Relaxed crystal structures

NiVO3 (Cmcm), relaxed in r2SCAN+U:
{"group": "Cmcm", "cell": {"a": 5.351, "b": 9.713, "c": 5.273}, "sites": [["Ni", "4c", 0, 0.0589, 0.25], ["V", "4c", 0, 0.4256, 0.25], ["O", "4c", 0, 0.2571, 0.25], ["O", "8e", 0.2664, 0, 0]]}

ZnVO3 (Cmcm), relaxed in r2SCAN+U:
{"group": "Cmcm", "cell": {"a": 5.267, "b": 10.139, "c": 5.217}, "sites": [["Zn", "4c", 0, 0.0775, 0.25], ["V", "4c", 0, 0.4281, 0.25], ["O", "4c", 0, 0.2653, 0.25], ["O", "8e", 0.2639, 0, 0]]}

VO(OH)2 (C2/c), relaxed in r2SCAN+U:
{"group": "I2/a", "cell": {"a": 6.025, "b": 3.865, "c": 8.763, "beta": 90.98}, "sites": [["V", "4e", 0.25, 0.0845, 0], ["O", "4e", 0.25, 0.5045, 0], ["O", "8f", 0.0028, -0.002, 0.147], ["H", "8f", -0.0138, 0.1868, 0.2229]]}

CoVO3 (Cmcm), relaxed in r2SCAN+U:
{"group": "Cmcm", "cell": {"a": 5.337, "b": 10.044, "c": 5.256}, "sites": [["Co", "4c", 0, 0.0711, 0.25], ["V", "4c", 0, 0.4282, 0.25], ["O", "4c", 0, 0.2641, 0.25], ["O", "8e", 0.2664, 0, 0]]}

MnVO3 (Cmcm), relaxed in r2SCAN+U:
{"group": "Cmcm", "cell": {"a": 5.363, "b": 10.479, "c": 5.275}, "sites": [["Mn", "4c", 0, 0.0848, 0.25], ["V", "4c", 0, 0.4325, 0.25], ["O", "4c", 0, 0.2741, 0.25], ["O", "8e", 0.2676, 0, 0]]}

MnVO3 (Cmcm), relaxed in PBE+U:
{"group": "Cmcm", "cell": {"a": 5.433, "b": 10.625, "c": 5.33}, "sites": [["Mn", "4c", 0, 0.0856, 0.25], ["V", "4c", 0, 0.4327, 0.25], ["O", "4c", 0, 0.2757, 0.25], ["O", "8e", 0.2689, 0, 0]]}

MnVO3 (I41/amd), relaxed in r2SCAN+U:
{"group": "I4_1/amd", "origin": 2, "cell": {"a": 5.314, "c": 20.974}, "sites": [["Mn", "8e", 0, 0.25, 0.0427], ["V", "8e", 0, 0.25, 0.2164], ["O", "8e", 0, 0.25, 0.1373], ["O", "16f", 0.2668, 0, 0]]}
